Relaxed surfaces of Li2InAl (Pmma)

Miller indices refer to the conventional cell with roughly a = 4.6 Å, b = 4.6 Å, c = 6.6 Å. A slab's termination, or an adsorbate's site, needn't be the most stable one. Unless it was free, the lattice is the bulk crystal's, which may come from another functional.

A (001) slab (4 Al, 4 In and 8 Li atoms), relaxed in r2SCAN:
16
Lattice="4.6393 0 0 0 4.6391 0 0 0 25.8069" pbc="T T F"
Li 1.16 2.32 6.802
In 3.479 0 7.059
Li 1.16 0 8.736
Al 3.479 2.32 8.767
Li 3.479 0 10.314
Al 1.16 2.32 10.306
In 1.16 0 11.982
Li 3.479 2.32 12.016
In 3.479 0 13.825
Li 1.16 2.32 13.791
Li 1.16 0 15.493
Al 3.479 2.32 15.501
Al 1.16 2.32 17.04
Li 3.479 0 17.071
In 1.16 0 18.748
Li 3.479 2.32 19.005

A (100) slab (6 Al, 6 In and 12 Li atoms), relaxed in r2SCAN:
24
Lattice="4.6391 0 0 0 6.6005 0 0 0 25.9383" pbc="T T F"
Li 0 0.696 6.724
In 0 4.2 6.933
Li 2.32 2.563 7.135
Al 2.32 5.724 7.314
Li 0 5.79 9.342
In 0 2.387 9.372
Al 2.32 0.747 9.48
Li 2.32 4.12 9.588
Li 0 0.767 11.758
Li 2.32 2.39 11.823
In 0 4.204 11.791
Al 2.32 5.866 11.813
Al 2.32 0.735 14.125
In 0 2.397 14.147
Li 2.32 4.211 14.116
Li 0 5.833 14.18
Li 2.32 2.48 16.35
Al 2.32 5.853 16.458
Li 0 0.81 16.597
In 0 4.214 16.566
Al 2.32 0.877 18.624
Li 2.32 4.038 18.803
In 0 2.4 19.005
Li 0 5.905 19.214

A (112) slab (10 Al, 10 In and 20 Li atoms), relaxed in r2SCAN:
40
Lattice="6.5608 0 0 0.0003 9.3065 0 0 0 23.7645" pbc="T T F"
In 4.098 0.031 7.008
Li 0.665 4.772 6.99
Li 2.646 6.938 6.953
Li 0.739 9.267 6.966
Li 2.493 2.424 7.106
In 5.789 2.398 7.193
Al 5.543 6.981 7.268
Al 4.197 4.691 7.378
Al 2.404 4.621 9.414
In 0.839 6.995 9.379
Li 5.688 0.05 9.505
Li 4.138 2.446 9.531
In 2.51 0.115 9.565
Al 0.796 2.392 9.611
Li 5.824 4.681 9.579
Li 4.042 6.948 9.598
Al 5.708 2.356 11.832
In 4.039 4.675 11.816
Li 0.777 0.123 11.892
Al 4.133 0.069 11.932
Li 2.503 2.301 11.873
Li 0.893 4.631 11.856
Li 2.387 7.101 11.908
In 5.802 7.056 11.949
Al 2.484 0.033 14.153
In 0.77 2.31 14.2
Li 5.799 4.783 14.167
Li 4.017 7.05 14.186
Li 5.703 9.285 14.233
Li 4.152 2.374 14.26
In 2.441 4.737 14.386
Al 0.876 7.11 14.35
Al 5.644 7.04 16.386
Al 4.298 4.75 16.497
In 4.052 0.026 16.572
Li 0.787 0.001 16.658
In 5.743 2.394 16.756
Li 2.541 2.464 16.799
Li 0.634 4.793 16.812
Li 2.615 6.96 16.774

A (011) slab (6 Al, 6 In and 12 Li atoms), relaxed in r2SCAN:
24
Lattice="4.6393 0 0 0 8.0677 0 0 0 24.8243" pbc="T T F"
Li 1.16 7.509 7.023
Li 3.479 3.275 7.123
In 3.479 6.082 7.97
Al 1.16 1.965 8.265
Al 3.479 0.686 8.803
In 1.16 4.659 8.998
Li 1.16 7.451 9.94
Li 3.479 3.251 9.962
Li 3.479 5.963 10.928
Li 1.16 2.064 11.054
In 3.479 0.675 11.861
Al 1.16 4.649 12.015
Al 3.479 3.354 12.809
In 1.16 7.327 12.963
Li 3.479 5.939 13.77
Li 1.16 2.04 13.896
Li 3.479 0.552 14.884
Li 1.16 4.752 14.862
In 3.479 3.344 15.826
Al 1.16 7.317 16.021
Al 3.479 6.038 16.56
In 1.16 1.921 16.854
Li 1.16 4.728 17.701
Li 3.479 0.494 17.801

A (101) slab (6 Al, 6 In and 12 Li atoms), relaxed in r2SCAN:
24
Lattice="4.6391 0 0 0 8.0678 0 0 0 24.826" pbc="T T F"
Li 0 5.458 7.023
Li 2.32 1.314 7.119
In 0 2.815 8.059
Al 2.32 6.641 8.222
In 0 8.052 8.792
Al 2.32 4.085 9.014
Li 0 5.398 9.905
Li 2.32 1.375 10
Li 0 2.778 10.972
Li 2.32 6.694 11.017
Al 2.32 4.003 11.918
In 0 0.114 11.979
In 0 5.35 12.847
Al 2.32 1.461 12.908
Li 2.32 6.838 13.809
Li 0 2.686 13.854
Li 2.32 4.09 14.826
Li 0 0.067 14.921
Al 2.32 1.38 15.812
In 0 5.48 16.034
Al 2.32 6.891 16.604
In 0 2.65 16.767
Li 2.32 4.15 17.708
Li 0 0.006 17.804

A (201) slab (10 Al, 10 In and 20 Li atoms), relaxed in r2SCAN:
40
Lattice="4.6391 0 0 0 13.9925 0 0 0 25.8024" pbc="T T F"
Li 0 4.525 7.223
Li 2.32 0.393 8.148
Al 2.32 6.002 8.109
In 0 7.481 8.097
Li 0 10.659 8.609
In 0 2.103 8.704
Li 2.32 8.912 8.845
Al 2.32 3.595 9.304
Al 2.32 11.856 9.778
Li 0 5.15 9.948
In 0 13.473 10.041
Li 2.32 6.686 10.762
Li 2.32 1.211 10.887
In 0 8.323 11.044
Li 0 2.85 11.514
Al 2.32 9.829 11.578
Li 0 11.26 11.849
Al 2.32 4.268 12.135
Li 2.32 12.741 12.431
In 0 5.839 12.776
In 0 0.463 13.026
Li 2.32 7.553 13.371
Al 2.32 2.033 13.668
Li 0 9.034 13.954
Al 2.32 10.465 14.224
Li 0 3.451 14.288
In 0 11.971 14.759
Li 2.32 5.091 14.915
Li 2.32 13.608 15.04
In 0 6.821 15.762
Li 0 1.152 15.854
Al 2.32 8.438 16.025
Al 2.32 2.706 16.499
Li 2.32 11.382 16.958
In 0 4.199 17.098
Li 0 9.635 17.193
Al 2.32 0.3 17.694
Li 2.32 5.908 17.655
In 0 12.813 17.705
Li 0 1.777 18.58

A (010) slab (6 Al, 6 In and 12 Li atoms), relaxed in r2SCAN with the first 8 atoms held:
24
Lattice="4.6393 0 0 0 6.6005 0 0 0 25.9377" pbc="T T F"
Li 1.16 0.784 11.809
In 3.479 2.391 11.809
In 1.16 4.209 11.809
Li 3.479 5.816 11.809
Al 3.479 0.749 14.129
Li 1.16 2.433 14.129
Li 3.479 4.167 14.129
Al 1.16 5.852 14.129
Li 1.16 0.862 6.864
Li 3.479 5.739 6.864
In 3.479 2.427 7.139
In 1.16 4.174 7.139
Al 3.479 0.738 9.452
Li 1.16 2.398 9.46
Li 3.479 4.202 9.46
Al 1.16 5.863 9.452
Li 1.16 0.794 16.444
Li 3.479 5.807 16.444
In 3.479 2.398 16.514
In 1.16 4.202 16.514
Al 3.479 0.68 18.788
Al 1.16 5.921 18.788
Li 1.16 2.316 18.95
Li 3.479 4.284 18.95

A (021) slab (10 Al, 10 In and 20 Li atoms), relaxed in r2SCAN with the first 16 atoms held:
40
Lattice="4.6393 0 0 0 13.9924 0 0 0 25.8284" pbc="T T F"
Li 3.479 2.278 11.027
Al 1.16 9.241 11.038
Li 1.16 0.798 11.547
Al 3.479 7.828 11.535
Li 1.16 6.239 12.093
In 3.479 13.274 12.08
Li 3.479 4.603 12.668
In 1.16 11.559 12.682
Al 1.16 3.014 13.227
Li 3.479 10.043 13.215
Al 3.479 1.601 13.723
Li 1.16 8.563 13.735
Li 1.16 0.011 14.282
In 3.479 7.047 14.268
In 1.16 5.332 14.871
Li 3.479 12.368 14.857
Li 1.16 13.251 7.134
In 3.479 11.644 7.79
Li 3.479 3.105 8.234
In 1.16 10.063 8.309
Li 3.479 8.54 8.59
Al 1.16 1.502 8.864
Al 3.479 0.145 9.113
Li 1.16 6.969 9.107
In 3.479 5.585 9.838
Li 1.16 12.562 9.904
In 1.16 3.871 10.348
Li 3.479 10.8 10.543
Li 3.479 3.816 15.305
Al 1.16 10.726 15.611
Li 1.16 2.27 15.916
Al 3.479 9.3 15.922
Li 1.16 7.853 16.65
In 3.479 0.762 16.66
In 1.16 13.079 17.132
Li 3.479 6.095 17.169
Al 1.16 4.522 17.61
Li 3.479 11.472 17.71
Al 3.479 3.283 17.968
Li 1.16 1.648 18.636
